Relaxed point defects in Hf5Al2C3 (R-3m)

Each is one defect in a periodic cell, named by the atoms that it adds and removes. Nearby atoms may have rearranged, and its site needn't be the most stable one. Unless it was free, the lattice is the bulk crystal's, which may come from another functional.

N in place of one C atom (Al18C26Hf45N), relaxed in PBEsol:
90
Lattice="-3.2545 3.7579 16.8956 -8.1362 -4.6974 16.8956 -1.6272 -0.9395 33.7911" pbc="T T T"
Hf 0 0 0.005
Hf -3.255 -1.88 7.203
Hf -1.627 0.941 7.202
C -1.627 -0.939 8.442
Al -3.251 -1.877 12.014
Al -1.629 0.937 12.014
Hf -4.881 -2.818 14.353
Hf -3.253 0 14.357
C -6.509 -3.758 15.524
C -4.882 -0.939 15.524
C -1.623 -0.937 15.53
C -3.253 1.878 15.529
Hf -6.508 -1.88 16.898
Hf -3.256 -1.88 16.898
Hf -4.882 0.94 16.901
Hf -1.631 0.942 16.895
C -4.882 -2.818 18.272
C -3.246 0 18.27
Hf -6.511 -3.759 19.441
Hf -4.883 -0.939 19.441
Hf -1.62 -0.935 19.431
Hf -3.256 1.878 19.444
Al -8.133 -4.696 21.777
Al -6.519 -1.872 21.771
Al -3.243 -1.872 21.771
Al -4.881 0.939 21.777
Hf -6.508 -3.758 24.099
Hf -8.137 -0.939 24.103
Hf -4.882 -0.94 24.099
Hf -1.626 -0.939 24.102
Hf -3.253 1.878 24.098
C -8.136 -2.819 25.34
C -4.882 -2.818 25.339
C -6.509 0 25.34
C -3.255 0 25.34
Hf -8.137 -4.698 26.581
Hf -6.508 -1.879 26.581
Hf -3.255 -1.879 26.581
Hf -4.882 0.94 26.58
Al -6.51 -3.759 28.909
Al -8.136 -0.944 28.909
Al -4.883 -0.939 28.91
Al -1.628 -0.94 28.911
Al -3.257 1.878 28.909
Hf -8.135 -4.697 31.248
Hf -9.762 -1.879 31.252
Hf -6.508 -1.879 31.253
Hf -3.253 -1.878 31.256
Hf -4.881 0.941 31.253
C -8.136 -2.823 32.425
C -4.884 -2.82 32.425
C -6.509 0 32.42
C -3.255 0.002 32.425
Hf -6.506 -3.756 33.79
Hf -8.136 -0.938 33.794
Hf -4.882 -0.94 33.796
Hf -3.254 1.875 33.79
N -8.136 -4.697 35.161
C -9.759 -1.886 35.166
C -6.514 -1.886 35.166
C -3.254 -1.879 35.169
C -4.878 0.947 35.166
Hf -8.137 -2.829 36.326
Hf -4.883 -2.819 36.34
Hf -6.51 -0.001 36.337
Hf -3.256 -0.001 36.34
Al -9.75 -3.764 38.665
Al -6.519 -3.764 38.665
Al -8.135 -0.952 38.667
Al -4.882 -0.938 38.672
Hf -8.136 -2.819 40.998
Hf -6.509 0 40.994
C -8.136 -4.697 42.24
C -9.764 -1.879 42.236
C -6.509 -1.879 42.236
C -4.882 0.939 42.236
Hf -9.764 -3.758 43.478
Hf -6.508 -3.758 43.479
Hf -8.136 -0.939 43.476
Hf -4.881 -0.94 43.476
Al -8.14 -2.817 45.805
Al -6.51 -0.001 45.805
Hf -9.762 -3.757 48.148
Hf -8.135 -0.939 48.148
C -9.767 -1.877 49.32
C -9.767 -3.75 52.062
C -8.145 -0.94 52.062
Hf -9.773 -1.875 53.222
Al -11.389 -2.804 55.561
Hf -11.391 -2.819 60.373
